Relaxed surfaces of Ti3BeB5 (P-62m)

Miller indices refer to the conventional cell with roughly a = 5.4 Å, c = 3.2 Å. A slab's termination, or an adsorbate's site, needn't be the most stable one. Unless it was free, the lattice is the bulk crystal's, which may come from another functional.

A (11-21) slab (25 B, 5 Be and 15 Ti atoms), relaxed in r2SCAN with the first 14 atoms held:
45
Lattice="6.2474 0 0 -0.6568 6.2128 0 0 0 23.6399" pbc="T T F"
B 2.467 0.427 10.12
B 0.166 2.498 10.12
Be 4.112 4.569 10.12
B 5.614 1.705 11.463
B 3.313 3.682 11.547
B 1.106 5.763 11.463
Ti 1.765 1.961 11.816
Ti 5.711 4.002 11.843
Ti 3.38 6.1 11.843
Be 0.166 0.184 12.177
B 4.112 2.255 12.177
B 1.81 4.326 12.177
B 3.407 1.377 13.52
B 1.012 3.533 13.52
B 0.106 0.118 7.544
B 4.161 2.187 7.492
B 1.738 4.368 7.492
Ti 4.038 4.488 7.712
Ti 2.363 0.328 7.772
Ti 0.078 2.384 7.772
Be 2.482 2.758 7.949
B 4.794 0.688 8.013
B 0.18 4.84 8.013
B 5.695 3.934 9.377
B 3.313 6.077 9.377
B 1.665 1.85 9.459
Ti 0.112 0.125 9.805
Ti 4.053 2.172 9.818
Ti 1.734 4.259 9.818
B 4.968 5.521 13.605
Ti 5.682 1.734 13.838
Ti 1.127 5.833 13.838
Ti 3.418 3.799 13.883
B 5.756 4.097 14.24
B 3.47 6.155 14.24
Be 1.822 2.024 14.287
B 5.046 3.192 15.615
B 2.644 5.353 15.615
B 1.041 1.157 15.828
Ti 3.484 1.419 15.894
Ti 1.045 3.614 15.894
Ti 5.122 5.692 15.88
B 5.728 1.73 16.15
B 1.118 5.878 16.15
Be 3.418 3.798 16.322

A (30-32) slab (50 B, 10 Be and 30 Ti atoms), relaxed in r2SCAN:
90
Lattice="5.3624 0 0 0 13.3692 0 0 0 24.8119" pbc="T T F"
Be 5.362 3.492 7.346
B 1.686 12.493 7.446
Ti 0.884 1.172 7.476
B 1.811 3.54 7.481
Ti 0.982 5.728 7.454
B 0.076 7.945 7.532
Ti 0.863 10.083 7.497
B 0.062 12.406 7.545
B 1.727 7.969 7.56
B 4.438 6.839 8.32
B 2.657 2.381 8.442
Be 2.712 11.283 8.386
Ti 3.587 0.137 8.453
B 4.428 2.309 8.48
Ti 3.512 4.589 8.539
B 2.684 6.84 8.452
Ti 3.598 8.996 8.512
B 4.575 11.279 8.499
B 5.36 1.304 9.617
B 1.75 1.351 9.566
B 1.851 5.776 9.615
Be 5.348 5.766 9.606
B 0.014 10.212 9.638
B 1.771 10.173 9.649
Ti 0.872 3.506 9.663
Ti 0.923 7.991 9.704
Ti 0.883 12.422 9.698
Be 2.686 0.232 10.724
B 4.538 0.22 10.718
Ti 3.571 2.474 10.683
B 2.664 4.681 10.721
Ti 3.546 6.916 10.746
B 2.692 9.138 10.727
B 4.438 9.17 10.685
Ti 3.594 11.358 10.721
B 4.417 4.635 10.759
B 5.351 3.612 11.841
B 1.738 3.657 11.797
Ti 0.865 1.378 11.857
Ti 0.888 5.82 11.878
B 1.86 8.073 11.86
Be 5.357 8.073 11.877
Ti 0.917 10.306 11.851
B 1.755 12.486 11.897
B 5.362 12.524 11.856
Be 2.676 2.534 12.935
Ti 3.569 4.787 12.933
B 4.436 11.491 12.914
Ti 3.598 0.301 12.961
B 4.541 2.534 12.952
B 2.67 6.996 12.971
B 4.419 6.95 13.015
Ti 3.547 9.229 12.955
B 2.68 11.452 12.956
B 1.756 1.437 14.127
B 0.011 1.469 14.085
Ti 0.864 3.691 14.066
B 5.345 5.926 14.091
B 1.736 5.972 14.052
Ti 0.89 8.133 14.129
Be 0.005 10.375 14.088
B 1.857 10.387 14.094
Ti 0.913 12.618 14.091
Ti 3.605 2.616 15.108
Ti 3.553 7.101 15.149
Ti 3.564 11.554 15.114
B 2.695 0.395 15.174
B 4.452 0.434 15.163
Be 2.667 4.841 15.206
B 4.532 4.831 15.196
B 2.679 9.303 15.194
B 4.431 9.256 15.246
Ti 0.917 1.611 16.3
Ti 0.831 6.018 16.273
B 1.747 8.298 16.332
B 1.894 12.697 16.313
B 0.003 3.767 16.36
B 5.338 8.226 16.37
Ti 0.905 10.471 16.359
Be 0.031 12.693 16.426
B 1.757 3.769 16.492
Ti 3.544 0.524 17.314
B 4.408 2.639 17.252
B 2.757 2.662 17.28
B 4.493 7.067 17.331
Ti 3.565 9.435 17.336
B 2.743 11.57 17.267
Ti 3.663 4.879 17.358
B 4.367 11.483 17.366
Be 2.68 7.115 17.466

A (0001) slab (20 B, 4 Be and 12 Ti atoms), relaxed in r2SCAN with the first 18 atoms held:
36
Lattice="5.3624 0 0 -2.6812 4.644 0 0 0 25.9189" pbc="T T F"
Ti 3.552 0 10.555
Ti 0.905 1.568 10.555
Ti -1.776 3.076 10.555
Be 0 0 12.158
B 1.86 0 12.158
B 2.681 1.548 12.158
B -0.93 1.611 12.158
B 1.751 3.033 12.158
B 0 3.096 12.158
Ti 3.552 0 13.761
Ti 0.905 1.568 13.761
Ti -1.776 3.076 13.761
Be 0 0 15.363
B 1.86 0 15.363
B 2.681 1.548 15.363
B -0.93 1.611 15.363
B 1.751 3.033 15.363
B 0 3.096 15.363
Ti 3.553 0 7.422
Ti 0.905 1.567 7.422
Ti -1.776 3.077 7.422
B 1.853 0 8.93
B 2.681 1.548 8.939
B -0.927 1.605 8.93
B 1.755 3.039 8.93
B 0 3.096 8.939
Be 0 0 8.965
Ti 3.6 0 17.032
Ti 0.881 1.526 17.032
Ti -1.8 3.118 17.032
B 1.912 0 18.399
B 2.681 1.548 18.439
B -0.956 1.656 18.399
B 1.725 2.988 18.399
B 0 3.096 18.439
Be 0 0 18.752

A (10-11) slab (40 B, 8 Be and 24 Ti atoms), relaxed in r2SCAN with the first 28 atoms held:
72
Lattice="6.2474 0 0 1.6446 9.6869 0 0 0 25.2521" pbc="T T F"
B 0.87 1.443 10.903
B 6.413 3.047 10.867
B 4.816 6.287 10.903
B 4.112 7.891 10.867
Ti 2.512 3.198 11.307
Ti 6.458 8.042 11.307
B 0.166 0.079 11.747
B 4.91 3.363 11.711
B 4.112 4.922 11.747
B 2.609 8.206 11.711
Ti 2.512 0.191 12.198
Ti 6.458 5.035 12.198
B 4.91 0.273 12.626
Be 4.112 1.954 12.626
B 2.609 5.117 12.626
Be 1.81 6.797 12.626
Ti 6.488 2.08 13.054
Ti 4.187 6.924 13.054
B 2.515 2.225 13.541
B 1.81 3.829 13.505
B 6.461 7.068 13.541
B 5.756 8.672 13.505
Ti 4.157 3.98 13.945
Ti 1.855 8.823 13.945
B 6.555 4.144 14.349
B 4.253 8.988 14.349
B 1.81 0.86 14.385
B 5.756 5.704 14.385
Be 0.783 0.257 7.302
B 3.474 8.447 7.546
Ti 3.205 0.435 7.854
Ti 0.957 5.393 7.919
B 2.54 7.108 8.202
B 5.488 0.712 8.305
B 4.775 2.224 8.338
B 3.199 5.542 8.346
Ti 0.791 2.364 8.745
Ti 4.786 7.202 8.723
B 3.229 2.57 8.898
B 7.201 7.393 8.927
B 2.466 4.142 9.014
B 6.421 8.97 9.033
Ti 4.801 4.244 9.519
Ti 2.486 9.088 9.581
B 0.954 4.331 9.946
Be 2.468 1.179 9.972
Be 6.425 6.016 9.993
B 4.918 9.173 9.974
Ti 2.536 6.153 10.442
Ti 4.84 1.265 10.458
Ti 4.18 0.952 14.791
Ti 1.853 5.833 14.815
B 0.318 1.063 15.311
Be 5.744 2.73 15.257
B 4.249 5.885 15.275
Be 3.455 7.578 15.284
Ti 1.895 2.868 15.722
Ti 5.864 7.714 15.679
B 3.441 4.606 16.214
B 4.177 3.017 16.329
B 1.906 7.848 16.345
B 7.425 9.446 16.264
Ti 5.875 4.756 16.522
Ti 3.582 9.626 16.504
B 3.466 1.611 16.907
B 1.893 4.907 16.893
B 4.206 0.119 16.968
B 1.119 6.431 17.048
Ti 5.742 1.737 17.325
Ti 3.57 6.525 17.407
B 5.734 6.55 17.712
Be 5.246 8.305 17.96
